Relaxed structures from a DFT study of the reaction O-GaEt2* + H2O → O-GaEt(OH)* + C2H6 (co-reactant's ligand exchange; following O-H* + GaEt3 → O-GaEt2* + C2H6; the grafted Ga is bonded to one O and one OH of the surface) on hydroxylated β-Ga2O3(010), with 5.8 terminal OH and 5.8 bridging OH per nm²

They can include metastable forms and reference structures, such as a clean host or a free molecule. Learned potentials proposed many of the starting structures, and made any amorphous part.

A slab (C4Ga49H41O88), relaxed in r2SCAN+rVV10 with the first 64 atoms held:
182
Lattice="11.595 0 0 -2.9132 11.8541 0 0 0 30" pbc="T T F"
H 0.086 2.013 6
H 5.876 2.017 6.003
H 3.481 5.823 6.08
H 9.279 5.826 6.08
H 0.776 6.104 6.14
H 6.575 6.106 6.142
H 3.143 9.469 6.338
H 8.938 9.467 6.337
O 2.661 6.245 6.366
O 8.458 6.245 6.366
O -0.102 5.953 6.536
O 5.697 5.956 6.538
O 8.56 10.249 6.75
O 2.764 10.25 6.752
O -0.211 1.915 6.909
O 5.583 1.913 6.912
H -0.789 7.461 7.334
H 5.008 7.463 7.335
H 4.661 0.448 7.402
H 10.461 0.448 7.402
H -1.98 11.414 7.382
H 3.818 11.414 7.382
H 4.384 3.201 7.571
H 10.173 3.206 7.567
Ga 0.117 4.928 8.009
Ga 5.914 4.929 8.009
Ga 2.827 6.977 7.999
Ga 8.624 6.977 8
O 1.466 0.061 8.066
O 7.262 0.062 8.067
O -1.32 7.886 8.054
O 4.476 7.888 8.054
O 1.3 11.826 8.138
O 7.098 11.827 8.137
O 1.547 3.789 8.156
O 7.344 3.789 8.156
O 4.306 3.982 8.152
O 10.102 3.982 8.155
O 1.374 8.075 8.206
O 7.172 8.075 8.206
Ga 1.709 9.922 8.244
Ga 7.506 9.922 8.244
Ga 1.116 1.959 8.26
Ga 6.912 1.959 8.261
Ga 2.921 4.041 9.534
Ga 8.717 4.042 9.535
Ga 4.236 1.048 9.644
Ga 10.034 1.049 9.644
O 2.686 2.036 9.598
O 8.483 2.036 9.598
O 0.06 5.902 9.586
O 5.857 5.903 9.587
O 2.857 5.961 9.554
O 8.654 5.961 9.554
Ga -0.03 7.827 9.558
Ga 5.768 7.827 9.558
O 0.17 9.834 9.603
O 5.967 9.835 9.604
Ga -1.381 10.825 9.586
Ga 4.416 10.825 9.586
O 2.834 9.941 9.747
O 8.632 9.941 9.747
O 0.026 1.931 9.768
O 5.823 1.93 9.769
O 4.152 3.975 11.046
O 9.947 3.984 11.047
O -1.298 7.879 11.043
O 4.504 7.879 11.039
O 1.541 3.847 11.133
O 7.341 3.85 11.129
Ga -0.034 4.839 11.068
Ga 5.762 4.837 11.069
Ga 2.896 7.005 11.07
Ga 8.692 6.994 11.088
O 1.329 8.016 11.14
O 7.126 8.01 11.139
O 4.275 0.045 11.188
O 10.072 0.045 11.185
Ga 1.331 1.87 11.218
Ga 7.128 1.869 11.22
Ga 1.552 9.99 11.213
Ga 7.347 9.989 11.209
O -1.398 11.814 11.154
O 4.397 11.813 11.158
Ga 2.989 4.039 12.56
Ga 8.779 4.049 12.56
O 0.053 5.911 12.566
O 5.847 5.898 12.572
O 2.811 5.953 12.583
O 8.615 5.965 12.616
Ga -0.14 7.821 12.567
Ga 5.675 7.812 12.563
O 5.89 9.792 12.645
Ga 4.358 1.064 12.73
Ga 10.151 1.064 12.726
O 0.174 1.917 12.737
O 5.97 1.927 12.741
O 2.78 2.06 12.658
O 8.576 2.063 12.654
O 0.089 9.794 12.655
O 2.711 9.943 12.749
O 8.506 9.935 12.738
Ga -1.48 10.81 12.705
Ga 4.326 10.815 12.716
O 4.293 4.013 14.006
O 10.095 4.018 13.986
O 4.385 7.829 14.01
Ga 0.086 4.902 14.083
Ga 5.883 4.897 14.098
Ga 2.803 6.943 14.128
O -1.424 7.832 14.052
O 10.051 0.024 14.238
O 1.632 3.906 14.169
O 7.433 3.909 14.159
Ga 8.594 6.909 14.207
O 1.254 7.944 14.162
O 7.047 7.929 14.184
Ga 7.238 9.948 14.22
Ga 1.452 9.96 14.233
O 4.272 0.033 14.253
Ga 1.41 1.892 14.253
Ga 7.218 1.911 14.255
O -1.417 11.824 14.252
O 4.357 11.842 14.26
Ga 3.202 3.993 15.514
Ga 9.031 4.018 15.515
Ga -0.267 7.837 15.512
Ga 5.488 7.848 15.531
O 0.049 1.919 15.643
O 2.787 2.162 15.631
O 8.602 2.183 15.628
O 5.902 5.946 15.639
O 0.1 5.967 15.612
O 0.048 9.683 15.592
O 5.813 9.7 15.551
O 5.834 1.973 15.651
O 2.838 5.877 15.665
O 8.541 9.91 15.71
Ga 4.222 1.034 15.813
Ga 10.014 1.017 15.804
O 8.692 5.878 15.755
O 2.735 9.908 15.754
Ga -1.4 10.796 15.788
Ga 4.388 10.818 15.805
H -0.069 2.741 16.172
H 5.782 2.748 16.238
H -0.348 5.419 16.308
H 5.416 5.454 16.347
H 3.368 6.411 16.342
H 8.018 10.329 16.437
H 2.199 10.348 16.46
O 10.488 3.984 16.761
O 4.515 4.048 16.88
O 4.335 7.528 16.964
O -1.185 7.685 17.19
H 6.996 8.665 17.238
O 4.43 -0.001 17.28
H 3.88 8.313 17.284
O 7.318 11.831 17.266
O 4.565 11.544 17.44
Ga 8.713 6.674 17.509
O -1.233 11.455 17.458
H 0.88 0.066 17.733
H 6.661 0.113 17.732
H 10.234 3.993 17.687
H -1.212 8.529 17.659
H 0.635 11.691 17.663
H 6.444 11.678 17.668
H 4.203 4.005 17.787
H 8.01 3.519 17.901
C 7.402 8.046 18.037
H 6.787 4.612 18.531
H 6.554 7.512 18.476
C 7.775 4.19 18.737
H 8.793 9.627 18.657
C 8.817 5.298 18.941
C 8.029 8.972 19.088
H 9.809 4.89 19.164
H 7.283 9.631 19.539
H 7.674 3.544 19.614
H 8.55 5.859 19.844
H 8.498 8.41 19.902

A slab (C2Ga49H37O89), relaxed in r2SCAN+rVV10 with the first 64 atoms held:
177
Lattice="11.595 0 0 -2.9132 11.8541 0 0 0 30" pbc="T T F"
H 0.086 2.013 6
H 5.876 2.017 6.003
H 3.481 5.823 6.08
H 9.279 5.826 6.08
H 0.776 6.104 6.14
H 6.575 6.106 6.142
H 3.143 9.469 6.338
H 8.938 9.467 6.337
O 2.661 6.245 6.366
O 8.458 6.245 6.366
O -0.102 5.953 6.536
O 5.697 5.956 6.538
O 8.56 10.249 6.75
O 2.764 10.25 6.752
O -0.211 1.915 6.909
O 5.583 1.913 6.912
H -0.789 7.461 7.334
H 5.008 7.463 7.335
H 4.661 0.448 7.402
H 10.461 0.448 7.402
H -1.98 11.414 7.382
H 3.818 11.414 7.382
H 4.384 3.201 7.571
H 10.173 3.206 7.567
Ga 0.117 4.928 8.009
Ga 5.914 4.929 8.009
Ga 2.827 6.977 7.999
Ga 8.624 6.977 8
O 1.466 0.061 8.066
O 7.262 0.062 8.067
O -1.32 7.886 8.054
O 4.476 7.888 8.054
O 1.3 11.826 8.138
O 7.098 11.827 8.137
O 1.547 3.789 8.156
O 7.344 3.789 8.156
O 4.306 3.982 8.152
O 10.102 3.982 8.155
O 1.374 8.075 8.206
O 7.172 8.075 8.206
Ga 1.709 9.922 8.244
Ga 7.506 9.922 8.244
Ga 1.116 1.959 8.26
Ga 6.912 1.959 8.261
Ga 2.921 4.041 9.534
Ga 8.717 4.042 9.535
Ga 4.236 1.048 9.644
Ga 10.034 1.049 9.644
O 2.686 2.036 9.598
O 8.483 2.036 9.598
O 0.06 5.902 9.586
O 5.857 5.903 9.587
O 2.857 5.961 9.554
O 8.654 5.961 9.554
Ga -0.03 7.827 9.558
Ga 5.768 7.827 9.558
O 0.17 9.834 9.603
O 5.967 9.835 9.604
Ga -1.381 10.825 9.586
Ga 4.416 10.825 9.586
O 2.834 9.941 9.747
O 8.632 9.941 9.747
O 0.026 1.931 9.768
O 5.823 1.93 9.769
O 9.953 3.976 11.045
O -1.289 7.879 11.04
O 1.544 3.85 11.135
O 7.34 3.849 11.125
O 4.148 3.981 11.05
Ga -0.034 4.842 11.077
Ga 5.764 4.84 11.071
Ga 2.909 7 11.078
Ga 8.69 7.012 11.063
O 4.512 7.88 11.056
O 1.336 8.012 11.142
O 7.123 8.013 11.135
O 4.275 0.044 11.189
O 10.069 0.05 11.185
Ga 1.33 1.87 11.213
Ga 7.125 1.871 11.219
Ga 1.555 9.989 11.218
Ga 7.336 9.989 11.201
O -1.395 11.815 11.156
O 4.386 11.815 11.155
O 8.57 2.063 12.648
Ga 8.781 4.046 12.554
Ga 2.982 4.056 12.563
O 0.063 5.895 12.588
O 5.844 5.891 12.576
O 2.831 5.975 12.607
O 8.624 5.96 12.572
Ga -0.11 7.807 12.552
Ga 5.667 7.813 12.606
O 5.882 9.814 12.633
Ga 4.353 1.063 12.73
Ga 10.142 1.068 12.726
O 0.166 1.926 12.738
O 5.961 1.93 12.739
O 2.771 2.057 12.66
O 0.097 9.789 12.662
O 8.494 9.951 12.721
Ga -1.48 10.796 12.7
Ga 4.314 10.819 12.714
O 2.709 9.932 12.761
O 4.277 3.991 14.013
O 10.084 4.01 14.003
O -1.389 7.822 14.009
O 7.417 3.9 14.15
Ga 0.073 4.893 14.122
Ga 5.862 4.892 14.1
Ga 8.595 6.97 14.107
O 4.449 7.825 14.1
O 7.04 7.943 14.126
Ga 1.413 1.887 14.218
O 1.633 3.918 14.161
Ga 2.858 6.971 14.161
O 1.273 7.939 14.192
Ga 7.204 9.981 14.196
O 4.26 0.03 14.255
O 10.076 0.059 14.264
Ga 7.21 1.907 14.252
Ga 1.449 9.956 14.25
O -1.429 11.806 14.255
O 4.346 11.85 14.252
Ga 3.168 3.998 15.51
Ga 8.967 4.03 15.497
Ga -0.276 7.831 15.492
O 5.823 9.747 15.532
O 2.746 2.152 15.637
O 8.603 2.184 15.611
O 8.64 5.926 15.629
O 0.041 9.673 15.629
O 8.59 9.789 15.558
O 0.073 2.019 15.675
O 5.822 1.956 15.666
O 0.052 5.947 15.672
O 2.836 5.887 15.693
O 5.879 5.88 15.66
Ga 5.651 7.848 15.662
Ga 4.196 1.038 15.808
Ga 10.036 1.054 15.825
O 2.73 9.935 15.783
Ga -1.438 10.768 15.787
Ga 4.397 10.831 15.803
H 5.748 2.742 16.239
H 5.37 5.392 16.35
H 8.154 9.386 16.335
H -0.468 5.45 16.36
H 3.404 6.403 16.355
H 0.615 1.83 16.457
H 2.19 10.372 16.485
O 4.46 4 16.894
O 10.018 4.329 17.02
O 4.352 7.564 17.007
O 7.229 7.964 17.033
O -1.375 7.718 17.11
H 3.776 8.326 17.13
O 4.34 0.008 17.287
Ga 8.6 6.646 17.33
O 10.279 0.311 17.443
O -1.451 11.565 17.404
O 4.606 11.584 17.426
H 10.276 3.551 17.522
H 6.746 0.238 17.693
H -1.267 8.47 17.702
H -2.375 11.705 17.684
H 0.551 11.732 17.684
H 9.404 0.04 17.772
H 4.139 3.953 17.798
H 6.758 8.185 17.846
H 7.44 3.971 18.317
H 6.229 5.21 18.645
C 7.171 4.783 18.998
C 8.274 5.842 19.071
H 9.208 5.411 19.433
H 7.989 6.636 19.769
H 6.982 4.332 19.976

A slab (C2Ga49H37O89), relaxed in r2SCAN+rVV10 with the first 64 atoms held:
177
Lattice="11.595 0 0 -2.9132 11.8541 0 0 0 30" pbc="T T F"
H 0.086 2.013 6
H 5.876 2.017 6.003
H 3.481 5.823 6.08
H 9.279 5.826 6.08
H 0.776 6.104 6.14
H 6.575 6.106 6.142
H 3.143 9.469 6.338
H 8.938 9.467 6.337
O 2.661 6.245 6.366
O 8.458 6.245 6.366
O -0.102 5.953 6.536
O 5.697 5.956 6.538
O 8.56 10.249 6.75
O 2.764 10.25 6.752
O -0.211 1.915 6.909
O 5.583 1.913 6.912
H -0.789 7.461 7.334
H 5.008 7.463 7.335
H 4.661 0.448 7.402
H 10.461 0.448 7.402
H -1.98 11.414 7.382
H 3.818 11.414 7.382
H 4.384 3.201 7.571
H 10.173 3.206 7.567
Ga 0.117 4.928 8.009
Ga 5.914 4.929 8.009
Ga 2.827 6.977 7.999
Ga 8.624 6.977 8
O 1.466 0.061 8.066
O 7.262 0.062 8.067
O -1.32 7.886 8.054
O 4.476 7.888 8.054
O 1.3 11.826 8.138
O 7.098 11.827 8.137
O 1.547 3.789 8.156
O 7.344 3.789 8.156
O 4.306 3.982 8.152
O 10.102 3.982 8.155
O 1.374 8.075 8.206
O 7.172 8.075 8.206
Ga 1.709 9.922 8.244
Ga 7.506 9.922 8.244
Ga 1.116 1.959 8.26
Ga 6.912 1.959 8.261
Ga 2.921 4.041 9.534
Ga 8.717 4.042 9.535
Ga 4.236 1.048 9.644
Ga 10.034 1.049 9.644
O 2.686 2.036 9.598
O 8.483 2.036 9.598
O 0.06 5.902 9.586
O 5.857 5.903 9.587
O 2.857 5.961 9.554
O 8.654 5.961 9.554
Ga -0.03 7.827 9.558
Ga 5.768 7.827 9.558
O 0.17 9.834 9.603
O 5.967 9.835 9.604
Ga -1.381 10.825 9.586
Ga 4.416 10.825 9.586
O 2.834 9.941 9.747
O 8.632 9.941 9.747
O 0.026 1.931 9.768
O 5.823 1.93 9.769
O 4.15 3.988 11.05
O 9.955 3.971 11.042
O -1.291 7.884 11.043
O 7.34 3.847 11.123
O 1.542 3.855 11.135
Ga -0.037 4.847 11.078
Ga 5.766 4.845 11.075
Ga 2.908 7.001 11.081
Ga 8.691 7.01 11.065
O 4.516 7.873 11.064
O 1.334 8.013 11.143
O 7.126 8.012 11.137
O 4.274 0.041 11.188
O 10.071 0.04 11.176
Ga 1.333 1.875 11.21
Ga 7.122 1.871 11.216
Ga 1.557 9.987 11.217
Ga 7.338 9.98 11.206
O -1.397 11.817 11.152
O 4.387 11.815 11.155
O 2.773 2.062 12.65
O 8.569 2.055 12.642
Ga 8.782 4.037 12.551
Ga 2.985 4.062 12.563
O 0.049 5.907 12.588
O 5.86 5.889 12.585
O 2.823 5.979 12.612
O 8.638 5.951 12.57
Ga -0.12 7.817 12.561
Ga 5.666 7.809 12.624
O 5.879 9.809 12.635
Ga 4.349 1.061 12.728
Ga 10.143 1.066 12.704
O 0.167 1.922 12.735
O 5.959 1.926 12.736
O 0.096 9.793 12.665
O 8.496 9.953 12.741
Ga -1.48 10.803 12.694
Ga 4.315 10.82 12.713
O 2.711 9.929 12.76
O 4.277 3.995 14.012
O 10.103 3.976 13.986
O -1.419 7.858 14.026
O 7.425 3.886 14.139
Ga 0.073 4.9 14.117
Ga 5.868 4.884 14.107
Ga 8.591 6.942 14.113
O 4.465 7.801 14.125
O 7.068 7.96 14.126
O 10.058 0.051 14.231
Ga 1.415 1.902 14.212
Ga 7.208 1.906 14.246
O 1.622 3.911 14.155
Ga 2.857 6.974 14.173
O 1.263 7.946 14.195
Ga 1.446 9.955 14.246
Ga 7.194 9.964 14.198
O -1.413 11.823 14.237
O 4.263 0.031 14.256
O 4.342 11.848 14.254
Ga 3.165 4.005 15.511
Ga 9.001 4.016 15.493
Ga -0.291 7.824 15.501
O 5.805 9.728 15.533
O 2.756 2.157 15.617
O 8.605 2.179 15.627
O 8.659 5.879 15.618
O 0.019 9.673 15.637
O 0.089 1.968 15.726
O 5.833 1.967 15.662
O 2.812 5.877 15.69
O 5.889 5.853 15.676
O 0.041 5.954 15.661
Ga 5.651 7.823 15.733
Ga 4.208 1.053 15.803
Ga 10.028 1.054 15.778
O 2.708 9.934 15.778
O 8.48 10.006 15.769
Ga -1.413 10.804 15.776
Ga 4.377 10.809 15.794
H 5.765 2.745 16.245
H -0.489 5.43 16.338
H 0.658 1.625 16.443
H 5.368 5.357 16.353
H 3.372 6.423 16.361
H 7.959 10.587 16.404
H 2.175 10.382 16.48
H 7.663 8.739 16.696
O 4.455 3.983 16.894
O 10.131 4.286 16.969
O 4.289 7.477 16.993
O 7.208 7.928 16.984
O -1.418 7.711 17.096
O 4.369 0.015 17.276
O 10.238 0.015 17.259
H 10.591 3.503 17.284
Ga 8.536 6.643 17.314
H 3.819 8.254 17.306
O -1.381 11.765 17.324
O 4.608 11.563 17.416
H 6.43 11.692 17.618
H 6.763 0.231 17.7
H -1.298 8.44 17.713
H 0.583 11.76 17.685
H 4.138 4.02 17.8
H -2.246 11.728 17.757
H 7.367 3.92 18.173
H 6.204 5.165 18.636
C 7.149 4.695 18.915
C 8.276 5.726 19.004
H 9.215 5.256 19.292
H 8.032 6.485 19.752
H 6.996 4.185 19.87

A slab (C2Ga49H37O89), relaxed in r2SCAN+rVV10 with the first 64 atoms held:
177
Lattice="11.595 0 0 -2.9132 11.8541 0 0 0 30" pbc="T T F"
H 0.086 2.013 6
H 5.876 2.017 6.003
H 3.481 5.823 6.08
H 9.279 5.826 6.08
H 0.776 6.104 6.14
H 6.575 6.106 6.142
H 3.143 9.469 6.338
H 8.938 9.467 6.337
O 2.661 6.245 6.366
O 8.458 6.245 6.366
O -0.102 5.953 6.536
O 5.697 5.956 6.538
O 8.56 10.249 6.75
O 2.764 10.25 6.752
O -0.211 1.915 6.909
O 5.583 1.913 6.912
H -0.789 7.461 7.334
H 5.008 7.463 7.335
H 4.661 0.448 7.402
H 10.461 0.448 7.402
H -1.98 11.414 7.382
H 3.818 11.414 7.382
H 4.384 3.201 7.571
H 10.173 3.206 7.567
Ga 0.117 4.928 8.009
Ga 5.914 4.929 8.009
Ga 2.827 6.977 7.999
Ga 8.624 6.977 8
O 1.466 0.061 8.066
O 7.262 0.062 8.067
O -1.32 7.886 8.054
O 4.476 7.888 8.054
O 1.3 11.826 8.138
O 7.098 11.827 8.137
O 1.547 3.789 8.156
O 7.344 3.789 8.156
O 4.306 3.982 8.152
O 10.102 3.982 8.155
O 1.374 8.075 8.206
O 7.172 8.075 8.206
Ga 1.709 9.922 8.244
Ga 7.506 9.922 8.244
Ga 1.116 1.959 8.26
Ga 6.912 1.959 8.261
Ga 2.921 4.041 9.534
Ga 8.717 4.042 9.535
Ga 4.236 1.048 9.644
Ga 10.034 1.049 9.644
O 2.686 2.036 9.598
O 8.483 2.036 9.598
O 0.06 5.902 9.586
O 5.857 5.903 9.587
O 2.857 5.961 9.554
O 8.654 5.961 9.554
Ga -0.03 7.827 9.558
Ga 5.768 7.827 9.558
O 0.17 9.834 9.603
O 5.967 9.835 9.604
Ga -1.381 10.825 9.586
Ga 4.416 10.825 9.586
O 2.834 9.941 9.747
O 8.632 9.941 9.747
O 0.026 1.931 9.768
O 5.823 1.93 9.769
O 9.955 3.968 11.041
O -1.291 7.884 11.043
O 7.34 3.846 11.123
O 1.542 3.858 11.135
O 4.149 3.991 11.051
Ga -0.039 4.846 11.077
Ga 5.767 4.845 11.075
Ga 2.906 6.999 11.083
Ga 8.692 7.01 11.065
O 4.516 7.87 11.066
O 1.333 8.013 11.142
O 7.125 8.011 11.138
O 4.272 0.042 11.187
O 10.073 0.04 11.176
Ga 1.334 1.876 11.21
Ga 7.123 1.868 11.217
Ga 1.558 9.988 11.214
Ga 7.336 9.979 11.205
O -1.398 11.818 11.152
O 4.388 11.813 11.156
O 2.771 2.067 12.649
O 8.57 2.052 12.641
Ga 8.781 4.033 12.55
Ga 2.983 4.066 12.564
O 0.049 5.906 12.586
O 5.861 5.887 12.587
O 8.639 5.948 12.568
O 2.822 5.985 12.621
Ga -0.119 7.816 12.561
Ga 5.666 7.807 12.625
O 5.879 9.805 12.634
Ga 4.348 1.068 12.725
Ga 10.146 1.067 12.703
O 0.168 1.925 12.735
O 5.962 1.922 12.737
O 0.093 9.795 12.663
O 8.497 9.95 12.739
Ga -1.482 10.804 12.694
Ga 4.315 10.821 12.718
O 2.71 9.928 12.755
O 4.275 3.996 14.013
O 10.107 3.975 13.983
O -1.42 7.857 14.025
O 7.429 3.879 14.136
Ga 0.073 4.903 14.116
Ga 5.872 4.874 14.105
Ga 8.594 6.939 14.11
O 4.468 7.798 14.133
O 7.07 7.955 14.129
O 4.251 0.037 14.248
O 10.067 0.052 14.229
Ga 1.414 1.9 14.214
Ga 7.211 1.893 14.25
O 1.623 3.914 14.162
Ga 2.853 6.988 14.18
O 1.255 7.946 14.188
Ga 1.436 9.963 14.234
Ga 7.199 9.966 14.196
O -1.419 11.821 14.238
O 4.347 11.836 14.266
Ga 3.163 3.998 15.51
Ga 9.005 4.011 15.489
Ga -0.293 7.827 15.501
O 5.825 9.73 15.529
O 2.756 2.151 15.616
O 8.608 2.177 15.629
O 8.659 5.875 15.616
O 0.014 9.674 15.64
O 0.089 1.964 15.733
O 5.831 1.97 15.656
O 5.901 5.846 15.672
O 2.816 5.879 15.693
O 0.044 5.958 15.659
Ga 5.661 7.826 15.717
O 2.694 9.938 15.73
Ga 4.212 1.044 15.803
Ga 10.027 1.047 15.78
O 8.482 9.997 15.774
Ga -1.416 10.806 15.78
Ga 4.369 10.771 15.805
H 5.765 2.749 16.237
H -0.486 5.429 16.334
H 0.659 1.608 16.443
H 5.361 5.383 16.353
H 3.34 6.39 16.388
H 7.956 10.577 16.404
H 2.173 10.295 16.48
H 7.65 8.735 16.733
O 4.432 3.994 16.909
O 4.264 7.589 16.949
O 10.15 4.282 16.957
O 7.198 7.919 17.014
O -1.425 7.704 17.098
H 10.635 3.501 17.236
O 4.362 0.043 17.299
O 10.227 0.008 17.262
Ga 8.536 6.629 17.311
O -1.398 11.776 17.324
O 4.598 11.548 17.417
H 6.415 11.689 17.614
H 6.734 0.181 17.711
H -1.309 8.435 17.713
H 0.572 11.795 17.7
H 4.098 3.859 17.799
H -2.265 11.729 17.753
H 4.492 7.82 17.851
H 7.686 3.75 18.156
H 6.334 4.827 18.509
C 7.316 4.504 18.859
C 8.288 5.679 18.988
H 9.265 5.335 19.33
H 7.913 6.402 19.718
H 7.173 3.997 19.817

A slab (C2Ga49H37O89), relaxed in r2SCAN+rVV10 with the first 64 atoms held:
177
Lattice="11.595 0 0 -2.9132 11.8541 0 0 0 30" pbc="T T F"
H 0.086 2.013 6
H 5.876 2.017 6.003
H 3.481 5.823 6.08
H 9.279 5.826 6.08
H 0.776 6.104 6.14
H 6.575 6.106 6.142
H 3.143 9.469 6.338
H 8.938 9.467 6.337
O 2.661 6.245 6.366
O 8.458 6.245 6.366
O -0.102 5.953 6.536
O 5.697 5.956 6.538
O 8.56 10.249 6.75
O 2.764 10.25 6.752
O -0.211 1.915 6.909
O 5.583 1.913 6.912
H -0.789 7.461 7.334
H 5.008 7.463 7.335
H 4.661 0.448 7.402
H 10.461 0.448 7.402
H -1.98 11.414 7.382
H 3.818 11.414 7.382
H 4.384 3.201 7.571
H 10.173 3.206 7.567
Ga 0.117 4.928 8.009
Ga 5.914 4.929 8.009
Ga 2.827 6.977 7.999
Ga 8.624 6.977 8
O 1.466 0.061 8.066
O 7.262 0.062 8.067
O -1.32 7.886 8.054
O 4.476 7.888 8.054
O 1.3 11.826 8.138
O 7.098 11.827 8.137
O 1.547 3.789 8.156
O 7.344 3.789 8.156
O 4.306 3.982 8.152
O 10.102 3.982 8.155
O 1.374 8.075 8.206
O 7.172 8.075 8.206
Ga 1.709 9.922 8.244
Ga 7.506 9.922 8.244
Ga 1.116 1.959 8.26
Ga 6.912 1.959 8.261
Ga 2.921 4.041 9.534
Ga 8.717 4.042 9.535
Ga 4.236 1.048 9.644
Ga 10.034 1.049 9.644
O 2.686 2.036 9.598
O 8.483 2.036 9.598
O 0.06 5.902 9.586
O 5.857 5.903 9.587
O 2.857 5.961 9.554
O 8.654 5.961 9.554
Ga -0.03 7.827 9.558
Ga 5.768 7.827 9.558
O 0.17 9.834 9.603
O 5.967 9.835 9.604
Ga -1.381 10.825 9.586
Ga 4.416 10.825 9.586
O 2.834 9.941 9.747
O 8.632 9.941 9.747
O 0.026 1.931 9.768
O 5.823 1.93 9.769
O 9.953 3.976 11.045
O -1.288 7.88 11.04
O 1.543 3.85 11.135
O 7.34 3.849 11.125
O 4.148 3.981 11.05
Ga -0.035 4.843 11.077
Ga 5.763 4.84 11.072
Ga 2.909 7 11.078
Ga 8.69 7.012 11.063
O 4.512 7.88 11.056
O 1.336 8.011 11.142
O 7.123 8.013 11.134
O 4.275 0.044 11.189
O 10.069 0.05 11.185
Ga 1.33 1.87 11.213
Ga 7.125 1.871 11.219
Ga 1.555 9.989 11.218
Ga 7.336 9.988 11.201
O -1.395 11.815 11.156
O 4.386 11.815 11.155
O 8.57 2.063 12.647
Ga 8.781 4.047 12.554
Ga 2.982 4.056 12.564
O 0.063 5.895 12.588
O 5.844 5.891 12.576
O 2.83 5.975 12.607
O 8.624 5.96 12.572
Ga -0.11 7.807 12.552
Ga 5.667 7.813 12.607
O 5.882 9.814 12.633
Ga 4.353 1.062 12.73
Ga 10.142 1.067 12.726
O 0.165 1.926 12.738
O 5.961 1.93 12.739
O 2.771 2.057 12.66
O 0.097 9.789 12.662
O 8.494 9.95 12.721
Ga -1.48 10.796 12.7
Ga 4.315 10.819 12.713
O 2.709 9.932 12.76
O 4.277 3.991 14.013
O 10.084 4.009 14.004
O -1.389 7.823 14.009
O 7.417 3.9 14.149
Ga 0.073 4.892 14.122
Ga 5.861 4.892 14.1
Ga 8.595 6.971 14.106
O 4.449 7.825 14.1
O 7.04 7.943 14.126
Ga 1.412 1.887 14.218
O 1.633 3.918 14.16
Ga 2.858 6.972 14.162
O 1.272 7.939 14.192
Ga 1.449 9.956 14.25
Ga 7.204 9.981 14.196
O 4.26 0.031 14.256
O 10.076 0.059 14.265
Ga 7.211 1.907 14.251
O -1.429 11.806 14.255
O 4.346 11.849 14.251
Ga 3.168 3.998 15.511
Ga 8.965 4.03 15.497
Ga -0.276 7.831 15.491
O 5.823 9.748 15.532
O 2.745 2.152 15.637
O 8.602 2.183 15.61
O 8.641 5.927 15.628
O 0.041 9.674 15.629
O 8.59 9.789 15.558
O 0.072 2.02 15.674
O 5.821 1.956 15.664
O 0.052 5.947 15.672
O 2.835 5.887 15.693
O 5.879 5.879 15.66
Ga 5.653 7.848 15.664
Ga 4.196 1.038 15.809
Ga 10.036 1.055 15.824
O 2.73 9.933 15.781
Ga -1.438 10.768 15.788
Ga 4.397 10.83 15.802
H 5.754 2.738 16.241
H 5.37 5.39 16.35
H 8.154 9.387 16.336
H -0.467 5.452 16.361
H 3.403 6.403 16.355
H 0.613 1.835 16.458
H 2.19 10.369 16.484
O 4.458 4.001 16.895
O 10.009 4.33 17.024
O 4.354 7.564 17.008
O 7.228 7.964 17.031
O -1.374 7.718 17.109
H 3.778 8.327 17.131
O 4.34 0.009 17.287
Ga 8.6 6.646 17.33
O 10.279 0.31 17.442
O -1.451 11.565 17.404
O 4.605 11.583 17.425
H 10.257 3.553 17.533
H 6.741 0.231 17.695
H -1.265 8.469 17.703
H -2.375 11.705 17.683
H 0.552 11.734 17.686
H 9.404 0.04 17.772
H 4.136 3.965 17.799
H 6.758 8.181 17.845
H 7.404 3.992 18.338
H 6.215 5.253 18.663
C 7.151 4.814 19.015
C 8.271 5.855 19.076
H 9.2 5.412 19.437
H 8.003 6.658 19.771
H 6.958 4.373 19.997
